Relaxed structures from a DFT study of an adatom of Ru on free-standing monolayer h-BN

They can include metastable forms and reference structures, such as a clean host or a free molecule. Learned potentials proposed many of the starting structures, and made any amorphous part.

A slab (B81N81Ru, charge +1, net moment 3 μB), relaxed in r2SCAN+rVV10:
163
Lattice="22.4948 0 0 -11.2474 19.4811 0 0 0 16" pbc="T T F"
B 10 17.313 6.934
B 0.022 0.018 7.035
B 2.516 0.009 6.997
B 5.009 0.005 6.978
B 7.503 0.003 6.968
B 9.998 0.002 6.964
B 12.493 0.003 6.966
B 14.987 0.005 6.974
B 17.479 0.01 6.989
B 19.973 0.019 7.03
N 0.003 1.445 7.032
N 2.503 1.445 7.002
N 5.002 1.445 6.981
N 7.5 1.444 6.969
N 9.998 1.444 6.965
N 12.496 1.444 6.966
N 14.994 1.445 6.974
N 17.492 1.446 6.993
N 19.993 1.445 7.028
B -1.25 2.173 7.025
B 1.26 2.174 7.012
B 3.758 2.17 6.99
B 6.254 2.168 6.975
B 8.75 2.167 6.967
B 11.246 2.167 6.965
B 13.742 2.168 6.969
B 16.237 2.171 6.981
B 18.736 2.174 7.004
N -1.249 3.606 7.014
N 1.252 3.608 7.006
N 3.752 3.609 6.99
N 6.25 3.609 6.977
N 8.749 3.608 6.97
N 11.247 3.608 6.968
N 13.745 3.609 6.971
N 16.244 3.609 6.982
N 18.744 3.609 6.999
B -2.502 4.333 7.002
B 0.003 4.333 7.006
B 2.505 4.333 6.995
B 5.004 4.332 6.983
B 7.501 4.33 6.974
B 9.998 4.33 6.97
B 12.495 4.33 6.97
B 14.992 4.332 6.976
B 17.491 4.334 6.988
N -2.499 5.771 6.995
N 0.001 5.771 6.997
N 2.501 5.772 6.991
N 5 5.773 6.984
N 7.499 5.772 6.978
N 9.998 5.772 6.974
N 12.497 5.772 6.973
N 14.996 5.773 6.977
N 17.495 5.773 6.985
B -3.75 6.495 6.987
B -1.249 6.495 6.993
B 1.252 6.495 6.992
B 3.752 6.495 6.986
B 6.251 6.493 6.981
B 8.749 6.492 6.977
B 11.247 6.492 6.975
B 13.745 6.493 6.975
B 16.244 6.495 6.979
N -3.749 7.936 6.983
N -1.249 7.936 6.987
N 1.251 7.936 6.987
N 3.75 7.936 6.986
N 6.249 7.936 6.985
N 8.748 7.936 6.983
N 11.248 7.936 6.98
N 13.747 7.936 6.978
N 16.246 7.937 6.979
B -4.999 8.658 6.979
B -2.499 8.659 6.982
B 0.001 8.659 6.985
B 2.5 8.658 6.985
B 5 8.656 6.986
B 7.499 8.654 6.986
B 9.998 8.653 6.984
B 12.497 8.654 6.98
B 14.997 8.656 6.978
N -4.999 10.101 6.977
N -2.499 10.101 6.978
N 0.001 10.101 6.981
N 2.5 10.101 6.984
N 5 10.1 6.988
N 7.499 10.099 6.992
N 9.998 10.099 6.991
N 12.498 10.099 6.986
N 14.997 10.1 6.98
B -6.247 10.821 6.978
B -3.748 10.822 6.976
B -1.249 10.823 6.977
B 1.25 10.822 6.98
B 3.749 10.821 6.986
B 6.248 10.817 6.992
B 8.748 10.813 6.996
B 11.249 10.813 6.991
B 13.749 10.817 6.984
N -6.249 12.266 6.978
N -3.749 12.266 6.973
N -1.249 12.266 6.974
N 1.251 12.266 6.978
N 3.75 12.266 6.987
N 6.249 12.264 6.999
N 8.748 12.263 7.006
N 11.248 12.263 6.999
N 13.748 12.264 6.988
B -7.495 12.983 6.982
B -4.997 12.986 6.974
B -2.498 12.987 6.971
B 0 12.987 6.973
B 2.498 12.987 6.981
B 4.996 12.983 6.993
B 7.495 12.975 7.006
B 9.998 12.97 7.006
B 12.501 12.975 6.995
N -7.498 14.431 6.984
N -4.998 14.431 6.973
N -2.499 14.431 6.969
N 0.001 14.431 6.971
N 2.5 14.431 6.979
N 5 14.431 6.996
N 7.497 14.428 7.018
N 9.998 14.426 7.02
N 12.5 14.427 7.003
B -8.739 15.147 6.992
B 6.241 15.148 7.006
B 8.741 15.126 7.023
B 11.256 15.126 7.01
B -6.243 15.152 6.977
B -3.746 15.152 6.969
B -1.249 15.153 6.967
B 1.248 15.153 6.972
B 3.744 15.152 6.985
N -8.743 16.596 6.997
N -6.246 16.596 6.977
N -3.748 16.596 6.968
N -1.249 16.596 6.965
N 1.249 16.596 6.97
N 3.747 16.596 6.982
N 6.245 16.596 7.007
N 8.742 16.594 7.043
N 11.256 16.592 7.022
B -9.97 17.323 7.004
B -7.484 17.32 6.985
B -4.992 17.319 6.971
B -2.497 17.318 6.965
B -0.002 17.318 6.965
B 2.493 17.319 6.973
B 4.986 17.321 6.988
B 7.471 17.325 7.013
N -9.991 18.763 7.011
N -7.494 18.761 6.986
N -4.996 18.761 6.972
N -2.498 18.761 6.965
N -0.001 18.761 6.964
N 2.497 18.761 6.97
N 4.994 18.762 6.983
N 7.491 18.764 7.004
N 9.997 18.763 7.07
Ru 9.964 17.38 9.066

A slab (B81N81Ru, charge +1, net moment 1 μB), relaxed in r2SCAN+rVV10:
163
Lattice="22.4948 0 0 -11.2474 19.4811 0 0 0 16" pbc="T T F"
B 5.011 0 7.123
B 7.504 0.001 7.129
B 9.998 0.001 7.133
B 12.493 0.002 7.137
B 14.987 0.002 7.141
B 17.477 0.002 7.141
B 19.959 -0.001 7.138
N 5.002 1.444 7.149
N 7.5 1.444 7.142
N 9.997 1.444 7.139
N 12.495 1.444 7.137
N 14.992 1.445 7.136
N 17.489 1.446 7.134
N 19.985 1.449 7.114
B -1.267 2.197 7.137
B 8.75 2.167 7.145
B 11.245 2.167 7.14
B 13.739 2.168 7.136
B 16.231 2.171 7.133
B 18.716 2.182 7.129
N 11.246 3.609 7.144
N 13.743 3.61 7.136
N 16.241 3.611 7.132
N 18.74 3.613 7.133
B 12.493 4.332 7.141
B 14.988 4.335 7.134
B 17.483 4.339 7.132
B 19.984 4.345 7.14
N -2.503 5.776 7.146
N 12.495 5.774 7.144
N 14.993 5.774 7.135
N 17.492 5.776 7.134
B 13.742 6.496 7.14
B 16.239 6.499 7.133
B 18.739 6.501 7.138
N -3.751 7.938 7.138
N 13.745 7.938 7.141
N 16.244 7.938 7.133
B -5.002 8.661 7.133
B -2.501 8.661 7.144
B 12.495 8.658 7.149
B 14.993 8.659 7.136
N -4.999 10.101 7.13
N -2.499 10.101 7.14
N 14.996 10.101 7.134
B -6.249 10.822 7.128
B -3.749 10.823 7.131
B -1.249 10.823 7.146
B 13.746 10.82 7.14
N -6.248 12.265 7.123
N -3.748 12.265 7.125
N -1.249 12.265 7.14
N 13.747 12.264 7.137
B -7.496 12.982 7.124
B -4.997 12.985 7.119
B -2.498 12.987 7.129
B 0.001 12.987 7.147
B 12.499 12.98 7.15
N -7.496 14.427 7.115
N -4.997 14.429 7.111
N -2.498 14.43 7.123
N 0.001 14.43 7.141
N 12.498 14.428 7.145
B -8.742 15.141 7.12
B -6.244 15.148 7.106
B -3.746 15.15 7.114
B -1.248 15.151 7.13
B 1.25 15.151 7.148
N -8.742 16.588 7.1
N -6.245 16.593 7.098
N -3.747 16.595 7.113
N -1.248 16.595 7.128
N 1.25 16.595 7.144
B -9.981 17.3 7.103
B -7.488 17.311 7.093
B -4.993 17.315 7.107
B -2.497 17.316 7.122
B 0 17.317 7.135
B 2.496 17.317 7.148
N -9.974 18.746 7.055
N -7.489 18.758 7.101
N -4.995 18.76 7.118
N -2.498 18.76 7.127
N 0 18.76 7.135
N 2.497 18.761 7.142
N 4.994 18.761 7.149
B -11.202 19.456 7.114
B -8.725 19.475 7.104
N -0.007 1.438 7.203
N 2.501 1.441 7.175
B 1.28 2.18 7.218
B 3.763 2.169 7.174
B 6.256 2.167 7.155
N -1.253 3.619 7.15
N 1.251 3.607 7.223
N 3.751 3.607 7.199
N 6.25 3.608 7.172
N 8.748 3.609 7.156
B 0.003 4.342 7.185
B 2.51 4.337 7.209
B 5.006 4.333 7.189
B 7.502 4.332 7.168
B 9.997 4.331 7.153
N 0.001 5.773 7.182
N 2.501 5.772 7.202
N 5 5.772 7.193
N 7.499 5.773 7.176
N 9.997 5.773 7.159
B -1.251 6.5 7.16
B 1.254 6.499 7.19
B 3.755 6.497 7.196
B 6.252 6.495 7.185
B 8.749 6.495 7.169
B 11.245 6.495 7.153
N -1.25 7.937 7.157
N 1.251 7.936 7.182
N 3.75 7.936 7.191
N 6.249 7.937 7.187
N 8.748 7.937 7.174
N 11.246 7.937 7.157
B 0.001 8.661 7.166
B 2.502 8.66 7.184
B 5.001 8.659 7.188
B 7.5 8.658 7.182
B 9.997 8.657 7.168
N 0.001 10.1 7.16
N 2.501 10.101 7.178
N 5 10.101 7.187
N 7.499 10.101 7.186
N 9.998 10.101 7.173
N 12.496 10.101 7.151
B 1.251 10.823 7.166
B 3.751 10.822 7.181
B 6.25 10.821 7.188
B 8.748 10.819 7.183
B 11.247 10.819 7.164
N 1.251 12.265 7.16
N 3.75 12.265 7.178
N 6.25 12.265 7.191
N 8.749 12.265 7.191
N 11.248 12.265 7.168
B 2.5 12.986 7.167
B 4.999 12.984 7.184
B 7.498 12.981 7.194
B 9.998 12.979 7.185
N 2.501 14.43 7.162
N 5 14.43 7.183
N 7.499 14.429 7.201
N 9.999 14.429 7.196
B 6.246 15.146 7.191
B 8.747 15.139 7.207
B 11.251 15.138 7.171
B 3.748 15.15 7.168
N 3.749 16.595 7.16
N 6.249 16.594 7.183
N 8.749 16.595 7.222
N 11.25 16.594 7.173
B 4.992 17.315 7.162
B 7.489 17.308 7.186
B 10 17.282 7.217
N 7.487 18.757 7.151
N 9.999 18.768 7.203
Ru 21.46 0.589 8.945

A slab (B81N81Ru, charge +1, net moment 3 μB), relaxed in HSE06:
163
Lattice="22.4557 0 0 -11.2278 19.4472 0 0 0 16" pbc="T T F"
B 7.489 0.001 6.924
B 9.98 0.001 6.912
B 12.472 0.002 6.923
N 7.486 1.441 6.928
N 9.98 1.441 6.916
N 12.475 1.442 6.928
B 6.243 2.163 6.944
B 8.734 2.163 6.92
B 11.226 2.163 6.921
B 13.717 2.164 6.945
N 6.239 3.602 6.943
N 8.733 3.602 6.921
N 11.227 3.602 6.922
N 13.721 3.603 6.946
B 7.488 4.324 6.928
B 9.98 4.323 6.919
B 12.472 4.324 6.931
N 4.992 5.763 6.943
N 7.486 5.762 6.923
N 9.98 5.762 6.918
N 12.474 5.763 6.928
B 3.748 6.486 6.943
B 6.241 6.484 6.927
B 8.734 6.483 6.918
B 11.226 6.483 6.921
B 13.719 6.484 6.935
N -3.744 7.923 6.944
N -1.248 7.923 6.939
N 1.249 7.923 6.934
N 3.744 7.923 6.927
N 6.238 7.923 6.92
N 8.733 7.923 6.917
N 11.227 7.923 6.921
N 13.722 7.923 6.93
N 16.217 7.923 6.94
B -4.993 8.646 6.936
B -2.496 8.646 6.933
B 0.001 8.646 6.927
B 2.498 8.645 6.923
B 4.993 8.644 6.919
B 7.487 8.642 6.917
B 9.98 8.642 6.92
B 12.474 8.642 6.925
B 14.968 8.644 6.932
N -4.991 10.084 6.925
N -2.495 10.083 6.919
N 0 10.083 6.913
N 2.496 10.084 6.912
N 4.991 10.083 6.914
N 7.486 10.083 6.92
N 9.98 10.082 6.927
N 12.475 10.083 6.929
N 14.97 10.083 6.929
B -6.239 10.803 6.925
B -3.743 10.805 6.918
B -1.247 10.805 6.911
B 1.248 10.805 6.908
B 3.744 10.803 6.911
B 6.238 10.801 6.919
B 8.733 10.8 6.929
B 11.228 10.8 6.934
B 13.722 10.801 6.931
N -6.238 12.244 6.925
N -3.743 12.244 6.912
N -1.247 12.244 6.903
N 1.248 12.245 6.902
N 3.744 12.244 6.91
N 6.238 12.243 6.926
N 8.733 12.242 6.944
N 11.228 12.242 6.949
N 13.723 12.243 6.939
B -7.484 12.961 6.935
B -4.99 12.964 6.918
B -2.495 12.965 6.905
B 0 12.965 6.9
B 2.495 12.964 6.906
B 4.99 12.961 6.921
B 7.485 12.958 6.943
N -7.485 14.404 6.943
N -4.99 14.405 6.919
N -2.495 14.406 6.903
N 0.001 14.406 6.899
N 2.496 14.406 6.908
N 4.991 14.405 6.93
B -6.236 15.123 6.932
B -3.742 15.125 6.911
B -1.247 15.126 6.9
B 1.247 15.125 6.903
B 3.742 15.123 6.921
N -6.238 16.566 6.938
N -3.743 16.567 6.914
N -1.247 16.567 6.903
N 1.249 16.567 6.908
N 3.744 16.567 6.929
B -4.987 17.286 6.928
B -2.494 17.287 6.909
B -0.001 17.287 6.906
B 2.493 17.286 6.921
B 4.986 17.284 6.949
N -4.989 18.728 6.935
N -2.495 18.728 6.913
N 0 18.728 6.912
N 2.495 18.728 6.931
B 2.51 -0.001 7.003
B 4.998 0.001 6.957
B 14.963 0.002 6.953
B 17.451 0.001 6.993
N 2.497 1.441 7.032
N 4.992 1.442 6.965
N 14.969 1.442 6.963
N 17.463 1.442 7.03
B 3.754 2.166 6.993
B 16.206 2.167 6.994
N -1.248 3.611 7.018
N 1.249 3.603 7.033
N 3.744 3.602 6.986
N 16.215 3.603 6.992
N 18.71 3.603 7.041
B -2.502 4.335 7.011
B 0.006 4.335 7.004
B 2.505 4.329 6.993
B 4.997 4.325 6.956
B 14.963 4.326 6.962
B 17.455 4.33 7.001
N -2.497 5.764 6.979
N 0.001 5.764 6.973
N 2.497 5.763 6.965
N 14.969 5.763 6.951
N 17.463 5.763 6.974
B -3.748 6.489 6.965
B -1.248 6.489 6.961
B 1.252 6.489 6.957
B 16.213 6.486 6.954
B 9.981 12.956 6.96
B 12.476 12.958 6.952
N 7.486 14.403 6.962
N 9.981 14.402 6.99
N 12.475 14.403 6.972
B -8.73 15.118 6.964
B 6.236 15.118 6.952
B 8.732 15.112 6.992
B 11.23 15.112 6.999
N -8.732 16.563 6.978
N 6.238 16.565 6.964
N 8.733 16.563 7.029
N 11.228 16.563 7.039
B -9.972 17.273 7.009
B -7.48 17.283 6.96
B 7.479 17.273 6.992
N -9.973 18.722 7.016
N -7.483 18.727 6.972
N 4.989 18.728 6.964
N 7.481 18.724 6.995
B 8.708 19.433 7.045
N -0.001 1.44 7.122
N 19.959 1.44 7.144
B -1.247 2.191 7.07
B 1.272 2.175 7.066
B 18.687 2.176 7.076
B 9.981 17.257 7.075
N 9.979 18.726 7.144
B -11.201 19.432 7.068
Ru 21.245 0.746 9.101

A slab (B81N81Ru, charge +1, net moment 3 μB), relaxed in HSE06:
163
Lattice="22.4557 0 0 -11.2278 19.4472 0 0 0 16" pbc="T T F"
B 4.999 0.004 6.916
B 7.489 0.002 6.887
B 9.98 0.001 6.878
B 12.471 0.002 6.888
B 14.961 0.004 6.917
N 4.993 1.442 6.911
N 7.487 1.441 6.884
N 9.98 1.441 6.876
N 12.474 1.441 6.885
N 14.968 1.442 6.911
B 3.751 2.166 6.925
B 6.243 2.163 6.893
B 8.735 2.162 6.877
B 11.226 2.162 6.877
B 13.718 2.163 6.893
B 16.209 2.166 6.924
N 1.249 3.601 6.946
N 3.745 3.602 6.915
N 6.239 3.602 6.89
N 8.733 3.601 6.877
N 11.227 3.601 6.876
N 13.722 3.602 6.889
N 16.216 3.602 6.913
N 18.711 3.601 6.943
B -2.497 4.325 6.942
B 0.002 4.325 6.943
B 2.5 4.325 6.922
B 4.994 4.324 6.898
B 7.488 4.322 6.882
B 9.98 4.321 6.876
B 12.473 4.322 6.881
B 14.966 4.324 6.896
B 17.461 4.325 6.92
N -2.495 5.76 6.921
N 0 5.76 6.922
N 2.496 5.762 6.909
N 4.991 5.762 6.894
N 7.486 5.762 6.883
N 9.98 5.761 6.879
N 12.475 5.762 6.882
N 14.97 5.762 6.892
N 17.465 5.762 6.907
B -3.744 6.483 6.907
B -1.247 6.483 6.914
B 1.249 6.483 6.909
B 3.745 6.483 6.898
B 6.239 6.481 6.889
B 8.733 6.48 6.884
B 11.227 6.48 6.883
B 13.721 6.481 6.887
B 16.216 6.483 6.896
N -3.743 7.922 6.897
N -1.247 7.921 6.9
N 1.248 7.922 6.899
N 3.743 7.922 6.896
N 6.238 7.922 6.894
N 8.733 7.921 6.893
N 11.228 7.921 6.892
N 13.723 7.922 6.891
N 16.218 7.922 6.892
B -4.991 8.642 6.892
B -2.495 8.643 6.894
B 0 8.643 6.896
B 2.496 8.642 6.896
B 4.991 8.641 6.897
B 7.486 8.639 6.899
B 9.98 8.638 6.899
B 12.475 8.639 6.896
B 14.97 8.641 6.893
N -4.99 10.083 6.891
N -2.495 10.083 6.889
N 0 10.083 6.89
N 2.496 10.083 6.896
N 4.991 10.082 6.905
N 7.486 10.082 6.914
N 9.98 10.081 6.917
N 12.475 10.081 6.91
N 14.97 10.082 6.899
B -6.237 10.801 6.897
B -3.742 10.803 6.889
B -1.247 10.803 6.887
B 1.247 10.803 6.892
B 3.742 10.801 6.903
B 6.237 10.798 6.917
B 8.732 10.795 6.927
B 11.229 10.795 6.924
B 13.724 10.798 6.911
N -6.238 12.244 6.904
N -3.743 12.244 6.889
N -1.247 12.244 6.885
N 1.248 12.244 6.892
N 3.744 12.244 6.91
N 6.238 12.242 6.935
N 11.228 12.241 6.95
N 13.723 12.242 6.928
B -7.482 12.96 6.921
B -4.988 12.963 6.897
B -2.494 12.964 6.885
B 0 12.964 6.887
B 2.494 12.963 6.902
B 4.988 12.96 6.929
N -7.485 14.405 6.934
N -4.99 14.405 6.9
N -2.495 14.405 6.885
N 0 14.405 6.887
N 2.496 14.405 6.906
N 4.991 14.405 6.943
B -6.233 15.125 6.917
B -3.74 15.125 6.891
B -1.247 15.126 6.883
B 1.245 15.125 6.894
B 3.738 15.125 6.924
N -6.236 16.567 6.921
N -3.742 16.566 6.891
N -1.247 16.566 6.882
N 1.247 16.566 6.893
N 3.741 16.567 6.926
B -7.473 17.289 6.943
B -4.984 17.288 6.903
B -2.493 17.287 6.883
B -0.002 17.287 6.884
B 2.489 17.288 6.906
B 4.978 17.289 6.948
N -7.481 18.728 6.941
N -4.988 18.728 6.901
N -2.494 18.727 6.881
N -0.001 18.727 6.882
N 2.493 18.728 6.903
N 4.986 18.728 6.944
B 0.022 0.017 7.035
B 2.511 0.008 6.963
B 17.449 0.008 6.963
B 19.939 0.018 7.034
N 0.003 1.441 7.009
N 2.499 1.442 6.955
N 17.462 1.442 6.953
N 19.958 1.442 7.007
B -1.247 2.169 6.994
B 1.258 2.169 6.968
B 18.703 2.169 6.966
N -1.247 3.599 6.963
N 8.733 12.241 6.954
B 9.981 12.948 6.966
B 7.482 12.952 6.958
B 12.479 12.952 6.95
N 7.484 14.402 6.989
N 9.981 14.401 7.004
N 12.477 14.402 6.978
B -8.724 15.12 6.96
B 6.23 15.12 6.971
B 8.726 15.1 7.015
B 11.236 15.101 7.005
N -8.729 16.566 6.973
N 6.234 16.567 6.982
N 11.235 16.563 7.048
B -9.954 17.292 7.002
B 7.459 17.293 7.011
B 9.982 17.28 6.97
N -9.974 18.729 7.003
N 7.479 18.73 7.005
N 8.727 16.564 7.064
N 9.98 18.729 7.105
Ru 9.945 17.417 9.124

A slab (B81N81Ru, charge +1, net moment 1 μB), relaxed in HSE06:
163
Lattice="22.4557 0 0 -11.2278 19.4472 0 0 0 16" pbc="T T F"
N -6.237 12.243 7.048
N -3.742 12.244 7.048
B -4.989 12.963 7.043
N -4.989 14.404 7.037
N -2.494 14.405 7.044
B -6.234 15.121 7.04
B -3.74 15.124 7.037
N -6.235 16.565 7.037
N -3.741 16.566 7.036
N -1.246 16.566 7.046
B -7.476 17.281 7.046
B -4.985 17.285 7.04
B -2.493 17.286 7.042
N -9.959 18.715 7.048
N -2.494 18.727 7.047
B 5.002 0.001 7.072
B 7.49 0.001 7.057
B 9.981 0.001 7.05
B 12.472 0.002 7.056
B 14.961 0.002 7.075
B 17.448 0.002 7.104
B 19.926 0 7.142
N 4.993 1.441 7.102
N 7.486 1.441 7.072
N 9.98 1.441 7.056
N 12.473 1.442 7.054
N 14.966 1.442 7.066
N 17.458 1.443 7.093
N 19.951 1.446 7.121
B -1.265 2.191 7.145
B 3.756 2.165 7.141
B 6.244 2.163 7.096
B 8.735 2.163 7.069
B 11.225 2.163 7.056
B 13.715 2.164 7.057
B 16.203 2.167 7.073
B 18.684 2.178 7.104
N -1.25 3.611 7.139
N 6.239 3.602 7.115
N 8.733 3.602 7.081
N 11.226 3.603 7.061
N 13.72 3.603 7.056
N 16.213 3.604 7.067
N 18.707 3.606 7.096
B 4.998 4.325 7.142
B 7.489 4.324 7.102
B 9.98 4.324 7.074
B 12.471 4.324 7.058
B 14.962 4.327 7.058
B 17.453 4.331 7.075
B 19.95 4.336 7.109
N -2.498 5.765 7.102
N 0.001 5.762 7.15
N 4.992 5.762 7.145
N 7.486 5.763 7.112
N 9.979 5.763 7.082
N 12.473 5.763 7.062
N 14.967 5.764 7.057
N 17.462 5.765 7.07
B -1.249 6.488 7.117
B 6.241 6.484 7.129
B 8.734 6.483 7.1
B 11.226 6.484 7.075
B 13.718 6.485 7.059
B 16.211 6.487 7.06
B 18.707 6.489 7.08
N -3.744 7.924 7.072
N -1.248 7.922 7.103
N 1.249 7.922 7.136
N 3.744 7.922 7.144
N 6.238 7.923 7.132
N 8.733 7.923 7.109
N 11.227 7.923 7.082
N 13.721 7.924 7.062
N 16.216 7.924 7.057
B -4.993 8.646 7.06
B -2.496 8.646 7.081
B 0.001 8.645 7.113
B 2.498 8.645 7.135
B 4.993 8.644 7.137
B 7.486 8.643 7.123
B 9.98 8.642 7.1
B 12.473 8.643 7.074
B 14.967 8.644 7.058
N -4.991 10.084 7.054
N -2.495 10.083 7.071
N 0.001 10.083 7.099
N 2.496 10.083 7.123
N 4.991 10.083 7.134
N 7.486 10.083 7.13
N 9.98 10.083 7.11
N 12.475 10.083 7.08
N 14.97 10.084 7.058
B -6.238 10.803 7.052
B -3.743 10.804 7.057
B -1.247 10.804 7.078
B 1.249 10.804 7.105
B 3.744 10.803 7.126
B 6.239 10.802 7.135
B 8.733 10.8 7.127
B 11.228 10.8 7.1
B 13.722 10.801 7.069
N -1.247 12.244 7.066
N 1.249 12.244 7.094
N 3.744 12.244 7.121
N 6.239 12.244 7.14
N 8.733 12.243 7.141
N 11.228 12.243 7.112
N 13.723 12.243 7.071
B -7.484 12.96 7.057
B -2.494 12.964 7.051
B 0.001 12.964 7.074
B 2.496 12.964 7.103
B 4.99 12.962 7.131
B 7.485 12.959 7.147
B 9.981 12.957 7.137
B 12.477 12.958 7.093
N -7.484 14.402 7.053
N 0.001 14.405 7.065
N 2.497 14.405 7.095
N 4.991 14.405 7.13
N 12.476 14.403 7.098
B -8.727 15.115 7.07
B -1.246 15.125 7.05
B 1.248 15.125 7.074
B 3.741 15.124 7.107
B 6.235 15.119 7.146
B 11.231 15.112 7.136
N -8.728 16.56 7.06
N 1.248 16.566 7.066
N 3.743 16.567 7.097
N 6.238 16.566 7.142
B -9.966 17.27 7.081
B 0 17.287 7.053
B 2.492 17.286 7.076
B 4.984 17.285 7.11
N -7.478 18.726 7.062
N -4.987 18.727 7.054
N 0 18.727 7.051
N 2.493 18.728 7.067
N 4.986 18.728 7.096
N 7.475 18.725 7.134
B -11.185 19.422 7.121
B -8.711 19.443 7.083
N -0.008 1.433 7.234
N 2.497 1.439 7.158
B 1.278 2.176 7.216
N 1.249 3.6 7.209
N 3.744 3.601 7.164
B 0.003 4.334 7.167
B 2.506 4.329 7.181
N 2.497 5.762 7.166
B 1.252 6.487 7.152
B 3.748 6.485 7.152
N 7.486 14.404 7.16
N 9.982 14.404 7.159
B 8.732 15.113 7.174
N 8.735 16.566 7.202
N 11.23 16.565 7.154
B 7.476 17.278 7.16
B 9.982 17.253 7.211
N 9.982 18.738 7.231
Ru 21.421 0.595 8.964

A slab (B81N81Ru, net moment 2 μB), relaxed in HSE06:
163
Lattice="22.4557 0 0 -11.2278 19.4472 0 0 0 16" pbc="T T F"
B 4.995 -0.001 7.089
B 7.487 0 7.071
B 9.98 0 7.065
B 12.474 0 7.071
B 14.966 -0.001 7.088
N 0.01 1.447 7.08
N 2.502 1.44 7.109
N 4.994 1.44 7.088
N 7.487 1.441 7.07
N 9.98 1.441 7.064
N 12.474 1.441 7.071
N 14.967 1.44 7.089
N 17.459 1.44 7.11
N 19.95 1.446 7.082
B 1.261 2.168 7.109
B 3.747 2.161 7.097
B 6.24 2.161 7.077
B 8.734 2.161 7.065
B 11.227 2.161 7.066
B 13.721 2.161 7.078
B 16.214 2.161 7.098
B 18.7 2.168 7.11
N -1.247 3.621 7.13
N 1.251 3.607 7.109
N 3.745 3.603 7.092
N 6.239 3.602 7.074
N 8.733 3.602 7.064
N 11.228 3.602 7.065
N 13.722 3.602 7.077
N 16.216 3.603 7.095
N 18.71 3.607 7.111
B -2.495 4.33 7.114
B 0 4.33 7.112
B 2.498 4.325 7.097
B 4.992 4.323 7.08
B 7.486 4.322 7.067
B 9.98 4.322 7.062
B 12.475 4.322 7.069
B 14.969 4.323 7.084
B 17.463 4.325 7.1
N -2.496 5.77 7.101
N 0.002 5.77 7.099
N 2.497 5.765 7.089
N 4.991 5.763 7.075
N 7.486 5.762 7.065
N 9.98 5.762 7.062
N 12.475 5.762 7.068
N 14.97 5.763 7.08
N 17.464 5.765 7.094
B -3.744 6.487 7.093
B -1.247 6.487 7.095
B 1.249 6.487 7.089
B 3.744 6.484 7.079
B 6.239 6.483 7.068
B 8.733 6.483 7.063
B 11.228 6.483 7.064
B 13.722 6.483 7.073
B 16.217 6.484 7.084
N -3.743 7.926 7.084
N -1.247 7.927 7.085
N 1.249 7.926 7.08
N 3.744 7.924 7.073
N 6.238 7.923 7.067
N 8.733 7.923 7.064
N 11.228 7.923 7.066
N 13.723 7.923 7.072
N 16.217 7.924 7.08
B -4.991 8.645 7.08
B -2.495 8.646 7.081
B 0.001 8.646 7.079
B 2.496 8.645 7.074
B 4.991 8.644 7.069
B 7.486 8.643 7.066
B 9.98 8.643 7.067
B 12.475 8.643 7.07
B 14.97 8.644 7.076
N -4.99 10.085 7.076
N -2.495 10.086 7.075
N 0 10.086 7.072
N 2.495 10.085 7.07
N 4.99 10.084 7.069
N 7.485 10.083 7.07
N 9.98 10.083 7.072
N 12.476 10.083 7.075
N 14.971 10.084 7.076
B -6.238 10.804 7.076
B -3.743 10.805 7.074
B -1.247 10.805 7.071
B 1.248 10.805 7.069
B 3.743 10.804 7.069
B 6.238 10.803 7.072
B 8.733 10.803 7.075
B 11.228 10.803 7.077
B 13.723 10.803 7.077
N -6.237 12.244 7.077
N -3.742 12.245 7.071
N -1.247 12.245 7.067
N 1.247 12.245 7.067
N 3.742 12.244 7.071
N 6.237 12.243 7.077
N 8.733 12.243 7.083
N 11.228 12.243 7.086
N 13.724 12.243 7.083
B -7.484 12.963 7.082
B -4.989 12.964 7.074
B -2.495 12.965 7.068
B 0 12.965 7.066
B 2.495 12.964 7.069
B 4.989 12.963 7.076
B 7.485 12.963 7.085
B 9.98 12.963 7.09
B 12.476 12.963 7.089
N -7.483 14.403 7.087
N -4.988 14.404 7.075
N -2.494 14.405 7.067
N 0 14.405 7.065
N 2.494 14.404 7.071
N 4.988 14.403 7.082
N 7.483 14.402 7.095
N 9.98 14.403 7.101
N 12.478 14.402 7.099
B -8.73 15.122 7.096
B -6.235 15.124 7.083
B -3.741 15.125 7.071
B -1.247 15.125 7.065
B 1.247 15.125 7.068
B 3.741 15.124 7.078
B 6.235 15.122 7.092
B 8.731 15.121 7.104
B 11.23 15.121 7.106
N -8.727 16.561 7.104
N -6.234 16.564 7.086
N -3.741 16.565 7.071
N -1.247 16.566 7.065
N 1.246 16.565 7.069
N 3.739 16.564 7.082
N 6.232 16.561 7.101
N 8.729 16.561 7.114
N 11.231 16.561 7.116
B -9.973 17.282 7.117
B -7.481 17.284 7.097
B -4.988 17.285 7.079
B -2.494 17.286 7.067
B -0.001 17.286 7.066
B 2.493 17.285 7.076
B 4.986 17.284 7.094
B 7.478 17.282 7.115
B 9.98 17.271 7.113
N -9.963 18.717 7.132
N -7.478 18.725 7.1
N -4.987 18.726 7.079
N -2.494 18.727 7.067
N -0.001 18.727 7.066
N 2.492 18.726 7.077
N 4.983 18.725 7.099
N 7.469 18.717 7.131
N 9.98 18.715 7.082
B -8.725 19.443 7.114
B 6.231 19.443 7.113
B -1.247 2.176 7.157
B -11.214 19.44 7.159
B 8.72 19.439 7.158
Ru 21.211 0.72 8.938
